Relaxed surfaces of Ba2RbPt8 (Cm)

Miller indices refer to the conventional cell with roughly a = 9.7 Å, b = 5.6 Å, c = 25.4 Å, beta = 101.2°. A slab's termination, or an adsorbate's site, needn't be the most stable one. Unless it was free, the lattice is the bulk crystal's, which may come from another functional.

A (001) slab (12 Ba, 48 Pt and 6 Rb atoms), relaxed in RPBE with the first 48 atoms held:
66
Lattice="5.7175 0 0 0 9.8668 0 0 0 41.0864" pbc="T T F"
Ba 2.859 1.612 11.908
Ba 0 6.545 11.908
Pt 0 3.255 12.656
Pt 2.859 8.189 12.656
Ba 2.859 4.902 13.33
Ba 0 9.835 13.33
Pt 1.432 2.433 14.967
Pt 4.286 2.433 14.967
Pt 0 4.899 14.97
Pt 1.427 7.366 14.967
Pt 4.29 7.366 14.967
Pt 2.859 9.833 14.97
Pt 2.859 1.614 17.101
Pt 0 6.547 17.101
Pt 0 3.252 17.198
Pt 2.859 8.186 17.198
Ba 2.859 4.899 17.265
Ba 0 9.832 17.265
Pt 1.435 2.422 19.337
Pt 4.282 2.422 19.337
Pt 0 4.899 19.326
Pt 1.423 7.355 19.337
Pt 4.294 7.355 19.337
Pt 2.859 9.833 19.326
Rb 2.859 4.891 21.01
Rb 0 9.824 21.01
Pt 2.859 1.593 21.642
Pt 0 6.527 21.642
Ba 0 3.229 22.46
Ba 2.859 8.162 22.46
Pt 1.472 0.808 23.939
Pt 4.246 0.808 23.939
Pt 1.387 5.742 23.939
Pt 4.33 5.742 23.939
Pt 2.859 3.269 24.014
Pt 0 8.202 24.014
Pt 0 0.078 26.145
Pt 2.859 5.011 26.145
Pt 1.396 2.541 26.214
Pt 4.321 2.541 26.214
Pt 1.463 7.475 26.214
Pt 4.255 7.475 26.214
Ba 2.859 0.107 27.606
Ba 0 5.04 27.606
Pt 0 1.738 28.476
Pt 2.859 6.671 28.476
Ba 2.859 3.371 29.152
Ba 0 8.305 29.152
Rb 2.859 1.788 7.984
Rb 0 6.429 8.062
Pt 0 9.835 8.335
Pt 0 1.728 10.346
Pt 1.453 4.117 10.402
Pt 4.264 4.117 10.402
Pt 2.859 6.482 10.41
Pt 1.477 8.951 10.363
Pt 4.24 8.951 10.363
Pt 1.391 0.967 30.715
Pt 4.327 0.967 30.715
Pt 0 3.444 30.682
Pt 1.401 5.802 30.669
Pt 4.317 5.802 30.669
Pt 2.859 8.195 30.753
Pt 2.859 0.087 32.754
Rb 2.859 3.486 33.01
Rb 0 8.143 33.091

A (001) slab with H added as an adsorbate (12 Ba, 1 H, 48 Pt and 6 Rb atoms), relaxed in RPBE with the first 57 atoms held:
67
Lattice="5.7175 0 0 0 9.8668 0 0 0 41.0864" pbc="T T F"
Rb 0 8.143 6.745
Rb 2.859 3.486 6.827
Pt 2.859 0.087 7.083
Pt 1.391 0.967 9.121
Pt 4.327 0.967 9.121
Pt 2.859 8.195 9.083
Pt 0 3.444 9.155
Pt 1.401 5.802 9.167
Pt 4.317 5.802 9.167
Ba 2.859 3.371 10.685
Ba 0 8.305 10.685
Pt 0 1.738 11.361
Pt 2.859 6.671 11.361
Ba 2.859 0.107 12.231
Ba 0 5.04 12.231
Pt 1.396 2.541 13.622
Pt 4.321 2.541 13.622
Pt 1.463 7.475 13.622
Pt 4.255 7.475 13.622
Pt 0 0.078 13.692
Pt 2.859 5.011 13.692
Pt 2.859 3.269 15.822
Pt 0 8.202 15.822
Pt 1.472 0.808 15.897
Pt 4.246 0.808 15.897
Pt 1.387 5.742 15.897
Pt 4.33 5.742 15.897
Ba 0 3.229 17.377
Ba 2.859 8.162 17.377
Pt 2.859 1.593 18.195
Pt 0 6.527 18.195
Rb 2.859 4.891 18.826
Rb 0 9.824 18.826
Pt 1.435 2.422 20.499
Pt 4.282 2.422 20.499
Pt 0 4.899 20.51
Pt 1.423 7.355 20.499
Pt 4.294 7.355 20.499
Pt 2.859 9.833 20.51
Pt 0 3.252 22.639
Ba 2.859 4.899 22.572
Pt 2.859 8.186 22.639
Ba 0 9.832 22.572
Pt 2.859 1.614 22.735
Pt 0 6.547 22.735
Pt 1.432 2.433 24.87
Pt 4.286 2.433 24.87
Pt 0 4.899 24.866
Pt 1.427 7.366 24.87
Pt 4.29 7.366 24.87
Pt 2.859 9.833 24.866
Ba 2.859 4.902 26.507
Ba 0 9.835 26.507
Pt 0 3.255 27.18
Pt 2.859 8.189 27.18
Ba 2.859 1.612 27.928
Ba 0 6.545 27.928
Pt 1.453 4.108 29.427
Pt 4.265 4.108 29.427
Pt 2.859 6.503 29.421
Pt 0 1.686 29.465
Pt 1.457 8.986 29.455
Pt 4.26 8.985 29.455
Pt 5.717 9.851 31.545
Rb 0.001 6.516 31.837
Rb 2.858 1.676 32.015
H 5.714 0.132 33.176

A (001) slab with H added as an adsorbate (12 Ba, 1 H, 48 Pt and 6 Rb atoms), relaxed in RPBE with the first 57 atoms held:
67
Lattice="5.7175 0 0 0 9.8668 0 0 0 41.0864" pbc="T T F"
Rb 2.859 1.788 6.734
Rb 0 6.429 6.812
Pt 0 9.835 7.085
Pt 0 1.728 9.096
Pt 1.477 8.951 9.113
Pt 4.24 8.951 9.113
Pt 1.453 4.117 9.152
Pt 4.264 4.117 9.152
Pt 2.859 6.482 9.16
Ba 2.859 1.612 10.658
Ba 0 6.545 10.658
Pt 0 3.255 11.406
Pt 2.859 8.189 11.406
Ba 2.859 4.902 12.08
Ba 0 9.835 12.08
Pt 1.432 2.433 13.717
Pt 4.286 2.433 13.717
Pt 0 4.899 13.72
Pt 1.427 7.366 13.717
Pt 4.29 7.366 13.717
Pt 2.859 9.833 13.72
Pt 2.859 1.614 15.851
Pt 0 3.252 15.948
Pt 0 6.547 15.851
Pt 2.859 8.186 15.948
Ba 2.859 4.899 16.015
Ba 0 9.832 16.015
Pt 1.435 2.422 18.087
Pt 4.282 2.422 18.087
Pt 0 4.899 18.076
Pt 1.423 7.355 18.087
Pt 4.294 7.355 18.087
Pt 2.859 9.833 18.076
Rb 2.859 4.891 19.76
Rb 0 9.824 19.76
Pt 2.859 1.593 20.392
Pt 0 6.527 20.392
Ba 0 3.229 21.21
Ba 2.859 8.162 21.21
Pt 1.472 0.808 22.689
Pt 4.246 0.808 22.689
Pt 1.387 5.742 22.689
Pt 4.33 5.742 22.689
Pt 2.859 3.269 22.764
Pt 0 8.202 22.764
Pt 0 0.078 24.895
Pt 2.859 5.011 24.895
Pt 1.396 2.541 24.964
Pt 4.321 2.541 24.964
Pt 1.463 7.475 24.964
Pt 4.255 7.475 24.964
Ba 2.859 0.107 26.356
Ba 0 5.04 26.356
Pt 0 1.738 27.226
Pt 2.859 6.671 27.226
Ba 2.859 3.371 27.902
Ba 0 8.305 27.902
Pt 0 3.444 29.423
Pt 1.403 5.823 29.415
Pt 4.314 5.823 29.415
Pt 1.39 0.95 29.459
Pt 4.327 0.95 29.459
Pt 2.859 8.253 29.469
Pt 2.859 0.103 31.532
Rb 2.859 3.439 31.827
Rb 0 8.265 31.974
H 2.859 0.151 33.167
